Relaxed structures: Pmn21 Ag3PS4(010) on P41212 TeO2(110)

1 cell of Ag3PS4(010) on 1 of TeO2(110), with [001] along [1-10]; the film is strained by +4.1% and +0.6% in the plane and −2.7% along its normal. The learned potential PET-MAD placed the film on the substrate, for up to three pairs of terminations. DFT then relaxed up to 6 Å on each side of the interface, with the rest of the substrate held and the rest of the film rigid, and the same atoms of each slab alone.

The interface (24 Ag, 48 O, 8 P, 32 S and 24 Te atoms), relaxed in r2SCAN+rVV10:
136
Lattice="6.7541 0 0 0 7.6001 0 0 0 60.48" pbc="T T F"
O 4.801 0.999 6.504
Te 0.072 0.448 6.967
Te 3.284 1.982 6.972
O 2.216 0.449 7.236
O 0.128 1.951 8.08
O 6.411 6.646 8.105
O 3.731 2.397 8.783
O 2.911 5.323 8.846
O 5.436 4.394 9.591
O 1.33 3.455 9.933
Te 3.364 4.003 10.009
Te 6.614 5.776 10.101
Te 0.114 2.041 10.207
Te 3.362 7.571 10.297
O 1.271 0.549 10.376
O 5.359 7.1 10.658
O 3.705 1.386 11.522
O 2.868 6.176 11.506
O 6.356 5.154 12.141
O 0.426 2.323 12.282
O 4.713 3.311 13.148
O 2.041 4.289 13.148
Te 0 3.8 13.401
Te 3.531 1.9 13.555
Te 3.223 5.7 13.555
Te 0 0 13.709
O 4.713 0.489 13.962
O 2.041 7.111 13.962
O 0.407 1.411 14.891
O 6.347 6.189 14.891
O 3.784 2.389 15.596
O 2.97 5.211 15.596
O 1.336 3.311 16.525
O 5.418 4.289 16.525
Te 3.377 3.8 16.778
Te 0.154 1.9 16.932
Te 6.6 5.7 16.932
Te 3.377 0 17.086
O 1.336 0.489 17.339
O 5.418 7.111 17.339
O 3.784 1.411 18.268
O 2.97 6.189 18.268
O 0.407 2.389 18.973
O 6.347 5.211 18.973
O 4.713 3.311 19.902
O 2.041 4.289 19.902
Te 0 3.8 20.155
Te 3.531 1.9 20.309
Te 3.223 5.7 20.309
Te 0 0 20.463
O 4.713 0.489 20.716
O 2.041 7.111 20.716
O 6.313 6.132 21.576
O 0.397 1.358 21.712
O 3.037 5.18 22.348
O 3.868 2.385 22.361
O 1.385 3.293 23.266
O 5.488 4.345 23.494
Te 3.39 3.774 23.563
Te 6.657 5.822 23.625
Te 0.138 1.945 23.75
Te 3.401 0.181 23.876
O 5.437 7.214 23.965
O 1.322 0.576 24.254
O 3.836 1.483 25.053
O 3.063 6.205 25.108
O 0.008 5.673 25.741
O 0.242 2.755 25.77
O 4.611 4.326 26.651
Te 6.608 4.2 26.85
Te 3.651 5.983 26.92
O 2.164 5.138 27.589
S 5.766 1.686 29.229
S 5.762 5.929 29.497
Ag 1.455 5.823 29.794
Ag 1.255 2.044 30.072
S 3.061 0.15 30.264
P 5.116 0.087 30.355
Ag 5.164 3.692 30.701
S 2.589 3.905 31.003
S 5.904 0.175 32.268
Ag 1.718 0.082 32.468
P 1.755 3.916 32.894
S 6.465 3.968 32.916
Ag 4.876 2.037 33.611
Ag 4.872 5.936 33.613
S 2.417 2.216 33.873
S 2.42 5.612 33.876
S 5.795 1.812 36.012
S 5.793 6.017 36.015
Ag 1.5 2.191 36.278
Ag 1.505 5.649 36.28
S 3.077 0.119 36.945
P 5.117 0.115 36.987
Ag 5.185 3.914 37.386
S 2.599 3.917 37.694
S 5.977 0.118 38.859
Ag 1.809 0.113 39.169
P 1.743 3.915 39.567
S 6.456 3.917 39.608
Ag 4.88 1.85 40.274
Ag 4.88 5.987 40.269
S 2.417 2.216 40.539
S 2.42 5.612 40.542
S 5.795 1.812 42.679
S 5.793 6.017 42.681
Ag 1.5 2.191 42.944
Ag 1.505 5.649 42.947
S 3.077 0.119 43.612
P 5.117 0.115 43.654
Ag 5.185 3.914 44.052
S 2.599 3.917 44.361
S 5.977 0.118 45.526
Ag 1.809 0.113 45.836
P 1.743 3.915 46.234
S 6.456 3.917 46.275
Ag 4.88 1.85 46.941
Ag 4.88 5.987 46.935
S 2.417 2.216 47.206
S 2.42 5.612 47.209
S 5.795 1.812 49.346
S 5.793 6.017 49.348
Ag 1.506 2.142 49.633
Ag 1.506 5.695 49.635
S 3.071 0.115 50.263
P 5.117 0.114 50.318
Ag 5.144 3.91 50.783
S 2.522 3.916 51.059
S 5.97 0.116 52.201
Ag 1.912 0.122 52.563
P 1.714 3.921 52.987
Ag 4.625 2.002 53.106
S 6.414 3.909 53.065
Ag 4.635 5.813 53.1
S 2.365 2.247 53.986
S 2.368 5.597 53.981

The strained slab of Pmn21 Ag3PS4(010) alone (24 Ag, 8 P and 32 S atoms), relaxed in r2SCAN+rVV10:
64
Lattice="6.7541 0 0 0 7.6001 0 0 0 38.4" pbc="T T F"
S 5.718 6.013 6.847
S 5.719 1.775 6.86
Ag 1.24 1.963 7.717
Ag 1.227 5.787 7.72
S 3.015 0.08 7.79
P 5.082 0.091 7.854
Ag 5.232 3.9 8.239
S 2.582 3.884 8.602
S 5.888 0.085 9.783
Ag 1.732 0.08 10.054
P 1.735 3.884 10.489
S 6.441 3.884 10.53
Ag 4.864 1.882 11.189
Ag 4.866 5.888 11.188
S 2.402 2.185 11.464
S 2.405 5.58 11.467
S 5.78 1.78 13.604
S 5.778 5.985 13.606
Ag 1.486 2.159 13.869
Ag 1.49 5.617 13.872
S 3.063 0.087 14.537
P 5.103 0.083 14.579
Ag 5.17 3.882 14.977
S 2.584 3.885 15.285
S 5.962 0.086 16.451
Ag 1.795 0.081 16.761
P 1.728 3.884 17.159
S 6.442 3.885 17.2
Ag 4.866 1.818 17.866
Ag 4.866 5.955 17.86
S 2.402 2.185 18.131
S 2.405 5.58 18.134
S 5.78 1.78 20.271
S 5.778 5.985 20.273
Ag 1.486 2.159 20.536
Ag 1.49 5.617 20.538
S 3.063 0.087 21.203
P 5.103 0.083 21.246
Ag 5.17 3.882 21.644
S 2.584 3.885 21.952
S 5.962 0.086 23.117
Ag 1.795 0.081 23.427
P 1.728 3.884 23.826
S 6.442 3.885 23.867
Ag 4.866 1.818 24.532
Ag 4.866 5.955 24.527
S 2.402 2.185 24.798
S 2.405 5.58 24.801
S 5.78 1.78 26.937
S 5.778 5.985 26.939
Ag 1.491 2.11 27.225
Ag 1.492 5.663 27.226
S 3.056 0.084 27.854
P 5.103 0.082 27.909
Ag 5.13 3.878 28.375
S 2.508 3.884 28.651
S 5.955 0.084 29.793
Ag 1.898 0.09 30.155
P 1.699 3.889 30.579
Ag 4.61 1.97 30.698
S 6.4 3.877 30.657
Ag 4.62 5.782 30.691
S 2.35 2.215 31.577
S 2.354 5.566 31.573

The interface (24 Ag, 48 O, 8 P, 32 S and 24 Te atoms), relaxed in r2SCAN+rVV10:
136
Lattice="6.7541 0 0 0 7.6001 0 0 0 61.44" pbc="T T F"
O 5.139 2.938 6.912
Te 3.637 2.231 7.608
Te 6.246 7.58 7.717
O 4.346 0.399 7.914
O 0.322 1.213 8.834
O 6.204 6.059 8.784
O 3.799 2.478 9.517
O 2.92 5.314 9.62
O 1.272 3.252 10.389
O 5.357 4.215 10.642
Te 3.271 3.938 10.768
Te 0.089 1.886 10.908
Te 6.542 5.653 10.865
Te 3.306 7.555 11.037
O 1.258 0.441 11.338
O 5.351 7.076 11.266
O 3.745 1.356 12.257
O 2.918 6.146 12.255
O 0.411 2.395 12.922
O 6.377 5.246 12.965
O 4.713 3.311 13.879
O 2.041 4.289 13.879
Te 0 3.8 14.132
Te 3.531 1.9 14.286
Te 3.223 5.7 14.286
Te 0 0 14.44
O 4.713 0.489 14.693
O 2.041 7.111 14.693
O 0.407 1.411 15.622
O 6.347 6.189 15.622
O 3.784 2.389 16.327
O 2.97 5.211 16.327
O 1.336 3.311 17.256
O 5.418 4.289 17.256
Te 3.377 3.8 17.509
Te 0.154 1.9 17.663
Te 6.6 5.7 17.663
Te 3.377 0 17.817
O 1.336 0.489 18.07
O 5.418 7.111 18.07
O 3.784 1.411 18.999
O 2.97 6.189 18.999
O 0.407 2.389 19.704
O 6.347 5.211 19.704
O 4.713 3.311 20.633
O 2.041 4.289 20.633
Te 0 3.8 20.886
Te 3.531 1.9 21.04
Te 3.223 5.7 21.04
Te 0 0 21.194
O 4.713 0.489 21.447
O 2.041 7.111 21.447
O 0.356 1.48 22.326
O 6.341 6.242 22.453
O 3.852 2.349 23.065
O 3.038 5.161 23.076
O 1.42 3.28 24.018
O 5.515 4.228 24.003
Te 3.473 3.753 24.272
Te 0.268 1.842 24.417
Te 6.682 5.662 24.434
Te 3.52 0.126 24.547
O 1.444 0.392 24.521
O 5.481 6.952 25.064
O 3.824 1.487 25.708
O 2.866 6.324 25.797
O 0.759 2.151 26.47
O 6.559 4.861 26.515
O 2.578 4.205 27.344
Te 0.699 3.638 27.575
Te 3.233 6.01 27.647
O 1.734 6.614 28.482
S 5.222 1.178 29.673
Ag 0.876 0.676 29.972
S 5.166 4.551 29.957
Ag 0.781 4.666 30.73
S 2.48 2.663 30.75
P 4.55 2.77 30.807
Ag 4.681 6.821 31.233
S 2.06 6.629 31.567
S 5.363 2.717 32.718
Ag 1.215 2.775 33.023
P 1.224 6.6 33.439
S 5.926 6.535 33.459
Ag 4.356 0.907 34.147
Ag 4.341 4.516 34.14
S 1.883 0.691 34.423
S 1.88 4.895 34.42
S 5.256 1.095 36.562
S 5.258 4.49 36.559
Ag 0.968 0.727 36.827
Ag 0.963 4.869 36.825
S 2.54 2.798 37.492
P 4.58 2.793 37.534
Ag 4.648 6.592 37.933
S 2.062 6.595 38.241
S 5.44 2.797 39.406
Ag 1.272 2.791 39.716
P 1.206 6.594 40.114
S 5.92 6.595 40.155
Ag 4.343 1.065 40.816
Ag 4.343 4.529 40.821
S 1.883 0.691 41.089
S 1.88 4.895 41.087
S 5.256 1.095 43.228
S 5.258 4.49 43.226
Ag 0.968 0.727 43.494
Ag 0.963 4.869 43.491
S 2.54 2.798 44.159
P 4.58 2.793 44.201
Ag 4.648 6.592 44.599
S 2.062 6.595 44.908
S 5.44 2.797 46.073
Ag 1.272 2.791 46.383
P 1.206 6.594 46.781
S 5.92 6.595 46.822
Ag 4.343 1.065 47.482
Ag 4.343 4.529 47.488
S 1.883 0.691 47.756
S 1.88 4.895 47.753
S 5.256 1.095 49.895
S 5.258 4.49 49.893
Ag 0.969 0.773 50.182
Ag 0.969 4.821 50.18
S 2.534 2.794 50.809
P 4.58 2.792 50.865
Ag 4.607 6.589 51.33
S 1.985 6.595 51.606
S 5.433 2.794 52.748
Ag 1.375 2.8 53.11
P 1.177 6.6 53.534
Ag 4.098 0.892 53.647
S 5.877 6.588 53.612
Ag 4.088 4.68 53.653
S 1.831 0.676 54.528
S 1.828 4.925 54.533
